Relaxed crystal structures

HfSBr (Pmmn), relaxed in rev-vdW-DF2:
{"group": "Pmmn", "origin": 2, "cell": {"a": 3.649, "b": 5.004, "c": 7.697}, "sites": [["Hf", "2a", 0.25, 0.25, 0.1011], ["S", "2b", 0.25, 0.75, 0.1326], ["Br", "2b", 0.25, 0.75, 0.6391]]}

La2SBr2 (R-3m), relaxed in rev-vdW-DF2:
{"group": "R-3m", "cell": {"a": 4.176, "c": 29.888}, "sites": [["La", "6c", 0, 0, 0.3858], ["S", "3a", 0, 0, 0], ["Br", "6c", 0, 0, 0.2174]]}

CuS2Br6 (P-1), relaxed in rev-vdW-DF2:
{"group": "P-1", "cell": {"a": 4.026, "b": 7.536, "c": 8.52, "alpha": 102.73, "beta": 104, "gamma": 90.49}, "sites": [["Cu", "1a", 0, 0, 0], ["S", "2i", 0.3026, 0.2287, 0.2279], ["Br", "2i", 0.0446, 0.4868, 0.2052], ["Br", "2i", 0.2397, 0.1916, 0.4723], ["Br", "2i", 0.3271, 0.1549, 0.8571]]}

Sc2SBr2 (R-3m), relaxed in rev-vdW-DF2:
{"group": "R-3m", "cell": {"a": 3.735, "c": 28.018}, "sites": [["Sc", "6c", 0, 0, 0.3813], ["S", "3a", 0, 0, 0], ["Br", "6c", 0, 0, 0.2235]]}

La5S4Br (R-3m), relaxed in rev-vdW-DF2:
{"group": "R-3m", "cell": {"a": 4.125, "c": 52.185}, "sites": [["La", "3a", 0, 0, 0], ["La", "6c", 0, 0, 0.2053], ["La", "6c", 0, 0, 0.3987], ["S", "6c", 0, 0, 0.0973], ["S", "6c", 0, 0, 0.3008], ["Br", "3b", 0, 0, 0.5]]}

Th2SBr2 (R-3m), relaxed in rev-vdW-DF2:
{"group": "R-3m", "cell": {"a": 4.06, "c": 29.767}, "sites": [["Th", "6c", 0, 0, 0.3833], ["S", "3a", 0, 0, 0], ["Br", "6c", 0, 0, 0.2176]]}

Th2Se2S (R-3m), relaxed in rev-vdW-DF2:
{"group": "R-3m", "cell": {"a": 4.136, "c": 28.824}, "sites": [["Th", "6c", 0, 0, 0.3901], ["S", "3a", 0, 0, 0], ["Se", "6c", 0, 0, 0.2191]]}
